Relaxed crystal structures

Ag2BeF4 (P-42m), relaxed in r2SCAN:
{"group": "P-42m", "cell": {"a": 5.439, "c": 3.976}, "sites": [["Ag", "2e", 0.5, 0, 0], ["Be", "1b", 0.5, 0.5, 0.5], ["F", "4n", 0.3287, 0.3287, 0.2925]]}

Hg2AlF4 (I4/mmm), relaxed in PBE:
{"group": "I4/mmm", "cell": {"a": 3.701, "c": 16.289}, "sites": [["Al", "2a", 0, 0, 0], ["Hg", "4e", 0, 0, 0.2947], ["F", "4e", 0, 0, 0.1104], ["F", "4c", 0, 0.5, 0]]}

Tl2AlF4 (I4/mmm), relaxed in r2SCAN:
{"group": "I4/mmm", "cell": {"a": 3.624, "c": 17.937}, "sites": [["Al", "2a", 0, 0, 0], ["Tl", "4e", 0, 0, 0.32], ["F", "4e", 0, 0, 0.0992], ["F", "4c", 0, 0.5, 0]]}

Pb2AlF4 (I4/mmm), relaxed in r2SCAN:
{"group": "I4/mmm", "cell": {"a": 3.593, "c": 18.147}, "sites": [["Al", "2a", 0, 0, 0], ["Pb", "4e", 0, 0, 0.3156], ["F", "4e", 0, 0, 0.0986], ["F", "4c", 0, 0.5, 0]]}

Tl2CuF4 (P21/c), relaxed in r2SCAN:
{"group": "P2_1/c", "cell": {"a": 3.566, "b": 9.856, "c": 6.991, "beta": 91.05}, "sites": [["Cu", "2a", 0, 0, 0], ["Tl", "4e", 0.4478, 0.3271, 0.0763], ["F", "4e", 0.3716, 0.0739, 0.1673], ["F", "4e", -0.0468, 0.1722, 0.877]]}

Rb2PtF4 (I4/mmm), relaxed in PBE:
{"group": "I4/mmm", "cell": {"a": 6.407, "c": 7.774}, "sites": [["Rb", "4d", 0, 0.5, 0.25], ["Pt", "2a", 0, 0, 0], ["F", "8h", 0.2205, 0.2205, 0]]}

K2PtF4 (I4/mmm), no spin, relaxed in r2SCAN:
{"group": "I4/mmm", "cell": {"a": 6.021, "c": 7.07}, "sites": [["K", "4d", 0, 0.5, 0.25], ["Pt", "2a", 0, 0, 0], ["F", "8h", 0.2325, 0.2325, 0]]}

Rb2AuF4 (P21/c), relaxed in PBE:
{"group": "P2_1/c", "cell": {"a": 7.172, "b": 6.836, "c": 7.226, "beta": 115.02}, "sites": [["Au", "2a", 0, 0, 0], ["Rb", "4e", 0.2856, 0.5025, 0.1882], ["F", "4e", 0.1015, 0.1458, 0.2831], ["F", "4e", 0.3077, 0.8961, 0.079]]}

Rb2YbF4 (Cmce), relaxed in r2SCAN:
{"group": "Cmce", "cell": {"a": 6.298, "b": 14.213, "c": 6.474}, "sites": [["Yb", "4a", 0, 0, 0], ["Rb", "8f", 0, 0.3493, 0.0124], ["F", "8e", 0.25, 0.0126, 0.25], ["F", "8f", 0, 0.1578, 0.9557]]}

Tl2SrF4 (Pbam), relaxed in PBE:
{"group": "Pbam", "cell": {"a": 7.14, "b": 11.432, "c": 3.866}, "sites": [["Tl", "4g", 0.0127, 0.3123, 0], ["Sr", "2b", 0, 0, 0.5], ["F", "4g", 0.1751, 0.0743, 0], ["F", "4h", 0.1492, 0.8089, 0.5]]}

Ag2MgF4 (Pbam), relaxed in PBE:
{"group": "Pbam", "cell": {"a": 5.926, "b": 10.673, "c": 3.125}, "sites": [["Mg", "2a", 0, 0, 0], ["Ag", "4h", 0.0475, 0.3311, 0.5], ["F", "4h", 0.2106, 0.0402, 0.5], ["F", "4g", 0.3774, 0.3254, 0]]}
